Relaxed surfaces of SrMgI4 (P2/m)

Miller indices refer to the conventional cell with roughly a = 7.5 Å, b = 4.5 Å, c = 8.0 Å, beta = 90.0°. A slab's termination, or an adsorbate's site, needn't be the most stable one. Unless it was free, the lattice is the bulk crystal's, which may come from another functional.

A (100) slab (8 I, 2 Mg and 2 Sr atoms), relaxed in r2SCAN+rVV10:
12
Lattice="4.3146 0 0 0 7.7446 0 0 0 25.7215" pbc="T T F"
I 2.157 1.54 7.53
I 0 4.995 7.654
Mg 2.157 3.869 9.354
Sr 0 7.741 9.36
I 0 2.749 11.046
I 2.157 6.195 11.194
I 2.157 1.403 14.528
I 0 4.848 14.676
Mg 2.157 3.729 16.368
Sr 0 7.601 16.361
I 0 2.603 18.067
I 2.157 6.057 18.192

A (100) slab (12 I, 3 Mg and 3 Sr atoms), relaxed in r2SCAN+rVV10 with the first 6 atoms held:
18
Lattice="4.3146 0 0 0 7.7446 0 0 0 32.433" pbc="T T F"
I 2.157 1.402 14.412
I 0 4.844 14.57
Mg 2.157 3.725 16.216
Sr 0 7.597 16.216
I 0 2.605 17.863
I 2.157 6.047 18.021
I 2.157 1.539 7.419
I 0 4.992 7.546
Mg 2.157 3.865 9.243
Sr 0 7.739 9.251
I 0 2.749 10.936
I 2.157 6.193 11.084
I 2.157 1.257 21.349
I 0 4.7 21.497
Mg 2.157 3.585 23.19
Sr 0 7.455 23.182
I 0 2.458 24.887
I 2.157 5.911 25.014
